Relaxed crystal structures

Y4PtTe (Pnma), relaxed in r2SCAN:
{"group": "Pnma", "cell": {"a": 8.261, "b": 4.015, "c": 19.455}, "sites": [["Y", "4c", 0.0038, 0.25, 0.0686], ["Y", "4c", 0.3507, 0.25, 0.1495], ["Y", "4c", 0.3607, 0.25, 0.9477], ["Y", "4c", 0.468, 0.25, 0.7159], ["Pt", "4c", 0.2378, 0.25, 0.5476], ["Te", "4c", 0.2324, 0.25, 0.312]]}

Y4MgCo (F-43m), relaxed in r2SCAN:
{"group": "F-43m", "cell": {"a": 13.655}, "sites": [["Y", "16e", 0.0943, 0.0943, 0.0943], ["Y", "24f", 0.3118, 0, 0], ["Y", "24g", 0.5631, 0.25, 0.25], ["Mg", "16e", 0.3285, 0.3285, 0.3285], ["Co", "16e", 0.8901, 0.8901, 0.8901]]}

Y4PdCd (F-43m), relaxed in r2SCAN:
{"group": "F-43m", "cell": {"a": 13.729}, "sites": [["Y", "16e", 0.1038, 0.1038, 0.1038], ["Y", "24f", 0.3151, 0, 0], ["Y", "24g", 0.5603, 0.25, 0.25], ["Pd", "16e", 0.8944, 0.8944, 0.8944], ["Cd", "16e", 0.3314, 0.3314, 0.3314]]}

Y4NiAg (F-43m), relaxed in r2SCAN:
{"group": "F-43m", "cell": {"a": 13.388}, "sites": [["Y", "16e", 0.1008, 0.1008, 0.1008], ["Y", "24f", 0.3138, 0, 0], ["Y", "24g", 0.5609, 0.25, 0.25], ["Ni", "16e", 0.893, 0.893, 0.893], ["Ag", "16e", 0.3309, 0.3309, 0.3309]]}

Y4MgCu (F-43m), relaxed in r2SCAN:
{"group": "F-43m", "cell": {"a": 13.852}, "sites": [["Y", "16e", 0.099, 0.099, 0.099], ["Y", "24f", 0.3149, 0, 0], ["Y", "24g", 0.5623, 0.25, 0.25], ["Mg", "16e", 0.3289, 0.3289, 0.3289], ["Cu", "16e", 0.8932, 0.8932, 0.8932]]}

Y4PdZn (F-43m), relaxed in r2SCAN:
{"group": "F-43m", "cell": {"a": 13.533}, "sites": [["Y", "16e", 0.1099, 0.1099, 0.1099], ["Y", "24f", 0.3153, 0, 0], ["Y", "24g", 0.5597, 0.25, 0.25], ["Pd", "16e", 0.8964, 0.8964, 0.8964], ["Zn", "16e", 0.331, 0.331, 0.331]]}

Y4PtZn (F-43m), relaxed in r2SCAN:
{"group": "F-43m", "cell": {"a": 13.526}, "sites": [["Y", "16e", 0.1069, 0.1069, 0.1069], ["Y", "24f", 0.3141, 0, 0], ["Y", "24g", 0.5585, 0.25, 0.25], ["Pt", "16e", 0.8943, 0.8943, 0.8943], ["Zn", "16e", 0.3293, 0.3293, 0.3293]]}

Y4PtIn (F-43m), relaxed in r2SCAN:
{"group": "F-43m", "cell": {"a": 13.769}, "sites": [["Y", "16e", 0.1011, 0.1011, 0.1011], ["Y", "24f", 0.3113, 0, 0], ["Y", "24g", 0.5595, 0.25, 0.25], ["Pt", "16e", 0.8927, 0.8927, 0.8927], ["In", "16e", 0.3335, 0.3335, 0.3335]]}

Y4IrTe (Pnma), relaxed in r2SCAN:
{"group": "Pnma", "cell": {"a": 8.109, "b": 4.051, "c": 19.483}, "sites": [["Y", "4c", 0.0006, 0.25, 0.0677], ["Y", "4c", 0.3541, 0.25, 0.1453], ["Y", "4c", 0.3621, 0.25, 0.9515], ["Y", "4c", 0.4612, 0.25, 0.715], ["Ir", "4c", 0.2433, 0.25, 0.5473], ["Te", "4c", 0.2373, 0.25, 0.3091]]}

Y4IrCd (F-43m), relaxed in r2SCAN:
{"group": "F-43m", "cell": {"a": 13.641}, "sites": [["Y", "16e", 0.0984, 0.0984, 0.0984], ["Y", "24f", 0.3115, 0, 0], ["Y", "24g", 0.5593, 0.25, 0.25], ["Ir", "16e", 0.8911, 0.8911, 0.8911], ["Cd", "16e", 0.3298, 0.3298, 0.3298]]}

Y4IrIn (F-43m), relaxed in r2SCAN:
{"group": "F-43m", "cell": {"a": 13.688}, "sites": [["Y", "16e", 0.0987, 0.0987, 0.0987], ["Y", "24f", 0.3093, 0, 0], ["Y", "24g", 0.5581, 0.25, 0.25], ["Ir", "16e", 0.8907, 0.8907, 0.8907], ["In", "16e", 0.333, 0.333, 0.333]]}
